Relaxed structures: Pm-3m BaSnO3(110) on F-43m BP(110)

2 cells of BaSnO3(110) on 3 of BP(110), with [1-10] along [1-1-2]; the film is strained by −4.9% and −4.9% in the plane and +3.4% along its normal. The learned potential PET-MAD placed the film on the substrate, for up to three pairs of terminations. DFT then relaxed up to 6 Å on each side of the interface, with the rest of the substrate held and the rest of the film rigid, and the same atoms of each slab alone.

The strained slab of Pm-3m BaSnO3(110) alone (14 Ba, 42 O and 14 Sn atoms), relaxed in r2SCAN+rVV10:
70
Lattice="3.201 4.527 0 -6.4021 4.527 0 0 0 34.56" pbc="T T F"
O -0.707 3.133 6.991
O -4.089 5.524 6.991
Ba -1.689 5.331 7.495
O -3.382 2.937 7.798
Ba 1.492 3.039 8.224
O -0.23 0.604 8.336
Sn -1.636 2.068 8.33
Sn -4.784 4.293 8.33
O 0.521 5.407 9.587
O -2.354 7.44 9.587
O -0.946 3.053 9.915
O -4.085 5.273 9.915
O 1.594 3.184 11.143
Sn -0.054 4.295 11.231
Sn -3.211 6.528 11.231
Ba -0.039 0.875 11.317
Ba -3.25 3.124 11.343
O -1.645 5.394 11.472
O -0.834 3.146 12.764
O -4.035 5.409 12.764
O 0.767 5.409 12.764
O -2.434 7.673 12.764
O -0.034 0.882 14.271
Sn -1.634 2.014 14.271
O -3.235 3.146 14.271
Ba 1.567 3.146 14.271
Sn -4.835 4.277 14.271
Ba -1.634 5.409 14.271
O -0.834 3.146 15.777
O -4.035 5.409 15.777
O 0.767 5.409 15.777
O -2.434 7.673 15.777
Ba -0.034 0.882 17.284
Ba -3.235 3.146 17.284
O 1.567 3.146 17.284
Sn -0.034 4.277 17.284
O -1.634 5.409 17.284
Sn -3.235 6.541 17.284
O -0.834 3.146 18.791
O -4.035 5.409 18.791
O 0.767 5.409 18.791
O -2.434 7.673 18.791
O -0.034 0.882 20.298
Sn -1.634 2.014 20.298
O -3.235 3.146 20.298
Ba 1.567 3.146 20.298
Sn -4.835 4.277 20.298
Ba -1.634 5.409 20.298
O -0.834 3.146 21.805
O -4.035 5.409 21.805
O 0.767 5.409 21.805
O -2.434 7.673 21.805
Ba -0.045 0.868 23.256
Ba -3.246 3.131 23.256
O 1.568 3.145 23.299
Sn -0.031 4.279 23.325
O -1.634 5.408 23.299
Sn -3.232 6.543 23.325
O -0.893 3.062 24.692
O -4.094 5.325 24.692
O 0.722 5.347 24.92
O -2.479 7.61 24.92
Sn -1.601 2.058 26.271
Sn -4.802 4.321 26.271
O -0.226 0.607 26.54
O -3.427 2.87 26.54
Ba 1.497 3.046 26.536
Ba -1.704 5.309 26.536
O -0.773 3.234 27.581
O -3.974 5.497 27.581
